Relaxed crystal structures

FeAl2O4 (Pm), relaxed in r2SCAN+U:
{"group": "Pm", "cell": {"a": 5.745, "b": 5.728, "c": 8.241, "beta": 89.17}, "sites": [["Fe", "1a", 0.75, 0, 0.122], ["Fe", "1a", 0.2611, 0, 0.8775], ["Al", "1b", 0.2475, 0.5, 0.6217], ["Fe", "1b", 0.741, 0.5, 0.3741], ["Al", "1a", 0.0026, 0, 0.5038], ["Fe", "1a", 0.5083, 0, 0.4984], ["Al", "1b", 0.0014, 0.5, -0.001], ["Al", "1b", 0.4962, 0.5, -0.0031], ["Al", "2c", 0.2446, 0.2517, 0.2482], ["Al", "2c", 0.7583, 0.2453, 0.7476], ["O", "1a", 0.4532, 0, 0.2467], ["O", "1a", 0.0252, 0, 0.274], ["O", "2c", 0.7511, 0.285, 0.9755], ["O", "1a", 0.5486, 0, 0.7522], ["O", "1a", 0.9845, 0, 0.734], ["O", "2c", 0.2467, 0.2819, 0.0147], ["O", "1b", 0.9941, 0.5, 0.7581], ["O", "1b", 0.5099, 0.5, 0.7516], ["O", "2c", 0.2386, 0.2519, 0.4883], ["O", "1b", 0.0242, 0.5, 0.2288], ["O", "1b", 0.4691, 0.5, 0.2291], ["O", "2c", 0.7749, 0.2353, 0.5243]]}

K2FeTiO4 (Pca21), relaxed in r2SCAN+U:
{"group": "Pca2_1", "cell": {"a": 11.145, "b": 5.547, "c": 16.602}, "sites": [["K", "4a", 0.0176, 0.5019, 0.064], ["K", "4a", 0.9889, 0.9886, 0.9435], ["K", "4a", 0.2681, 0.5718, 0.181], ["K", "4a", 0.7304, 0.9221, 0.8115], ["Fe", "4a", 0.0158, 0.0057, 0.1923], ["Fe", "4a", 0.7367, 0.4467, 0.9336], ["Ti", "4a", 0.9821, 0.4906, 0.8122], ["Ti", "4a", 0.2666, 0.0502, 0.0675], ["O", "4a", 0.3057, 0.3223, 0.0127], ["O", "4a", 0.6913, 0.1707, 1.0039], ["O", "4a", 0.4075, 0.9155, 0.1005], ["O", "4a", 0.5765, 0.5897, 0.8971], ["O", "4a", 1.0064, 0.1847, 0.2968], ["O", "4a", 0.0325, 0.3293, 0.7218], ["O", "4a", 0.1742, 0.1274, 0.1547], ["O", "4a", 0.8249, 0.4048, 0.8324]]}

MgFe2O3 (C2/c), relaxed in r2SCAN+U:
{"group": "C2/c", "cell": {"a": 13.45, "b": 3.03, "c": 6.011, "beta": 102.37}, "sites": [["Mg", "4a", 0, 0, 0], ["Fe", "8f", 0.1664, 0.5002, 0.3288], ["O", "4e", 0, 0.4986, 0.25], ["O", "8f", 0.1624, 0.0403, 0.0782]]}

MgFe2O3 (P-1), relaxed in r2SCAN+U:
{"group": "P-1", "cell": {"a": 6.052, "b": 6.045, "c": 6.877, "alpha": 77.31, "beta": 77.51, "gamma": 90.37}, "sites": [["Fe", "1a", 0, 0, 0], ["Fe", "1d", 0.5, 0, 0], ["Fe", "1c", 0, 0.5, 0], ["Fe", "1e", 0.5, 0.5, 0], ["Fe", "2i", 0.166, 0.169, 0.3361], ["Fe", "2i", 0.6667, 0.669, 0.3339], ["Mg", "2i", 0.6689, 0.1667, 0.331], ["Mg", "2i", 0.1656, 0.6696, 0.3312], ["O", "2i", 0.2317, 0.254, -0.0011], ["O", "2i", 0.7389, 0.2405, -0.0001], ["O", "2i", 0.9261, 0.9274, 0.3333], ["O", "2i", 0.4109, 0.4114, 0.3191], ["O", "2i", 0.903, 0.4252, 0.345], ["O", "2i", 0.4245, 0.9037, 0.3449]]}

MgFe2O3 (Cmcm), relaxed in r2SCAN+U:
{"group": "Cmcm", "cell": {"a": 10.8, "b": 5.839, "c": 4.409}, "sites": [["Mg", "4c", 0, 0.1711, 0.25], ["Fe", "8g", 0.1692, 0.6822, 0.25], ["O", "4c", 0, 0.8292, 0.25], ["O", "8g", 0.163, 0.3236, 0.25]]}

MgFeO2 (P21/c), relaxed in r2SCAN+U:
{"group": "P2_1/c", "cell": {"a": 5.294, "b": 6.001, "c": 5.281, "beta": 110.86}, "sites": [["Fe", "4e", 0.7506, 0.8725, -0.002], ["Mg", "4e", 0.2503, 0.8744, 0.5012], ["O", "4e", 0.9818, 0.1143, 0.2487], ["O", "4e", 0.4991, 0.6341, 0.7694]]}

MgFeO2 (Pmma), relaxed in r2SCAN+U:
{"group": "Pmma", "cell": {"a": 5.998, "b": 4.347, "c": 3.015}, "sites": [["Fe", "2a", 0, 0, 0], ["Mg", "2f", 0.25, 0.5, 0.4973], ["O", "2e", 0.25, 0, 0.537], ["O", "2b", 0, 0.5, 0]]}

MgFeO2 (P21/c), relaxed in r2SCAN+U:
{"group": "P2_1/c", "cell": {"a": 5.306, "b": 3.008, "c": 5.224, "beta": 110.43}, "sites": [["Fe", "2a", 0, 0, 0], ["Mg", "2d", 0.5, 0, 0.5], ["O", "4e", 0.2622, 0.4809, 0.247]]}
